Relaxed surfaces of LaCuOI2 (P21/m)

Miller indices refer to the conventional cell with roughly a = 4.1 Å, b = 4.1 Å, c = 15.5 Å, beta = 89.3°. A slab's termination, or an adsorbate's site, needn't be the most stable one. Unless it was free, the lattice is the bulk crystal's, which may come from another functional.

A (001) slab (2 Cu, 4 I, 2 La and 2 O atoms), relaxed in r2SCAN with the first 2 atoms held:
10
Lattice="4.1575 0 0 0 4.1682 0 0 0 28.4239" pbc="T T F"
La 1.039 1.042 12.094
I 3.118 3.126 13.995
I 1.039 1.042 7.82
La 3.118 3.126 9.722
O 3.118 1.042 10.907
O 1.039 3.126 10.908
I 1.039 1.124 17.334
Cu 3.118 0.701 18.941
Cu 1.039 3.284 18.995
I 3.118 2.862 20.607

A (001) slab (4 Cu, 8 I, 4 La and 4 O atoms), relaxed in r2SCAN:
20
Lattice="5.8871 0 0 0.0151 5.8871 0 0 0 31.8212" pbc="T T F"
I 4.692 5.876 7.677
Cu 2.979 1.372 8.702
Cu 2.987 4.5 8.702
I 1.361 2.94 9.589
I 1.474 0 12.824
I 4.424 2.944 12.823
La 4.416 0 14.726
La 1.479 2.944 14.723
O 0.004 1.472 15.91
O 2.947 1.472 15.911
O 0.011 4.415 15.912
O 2.955 4.415 15.91
La 1.472 0 17.098
La 4.422 2.944 17.095
I 4.415 0 18.998
I 1.477 2.944 18.997
I 1.59 0.004 22.232
Cu 5.859 1.571 23.119
Cu 5.866 4.331 23.119
I 4.162 2.955 24.144
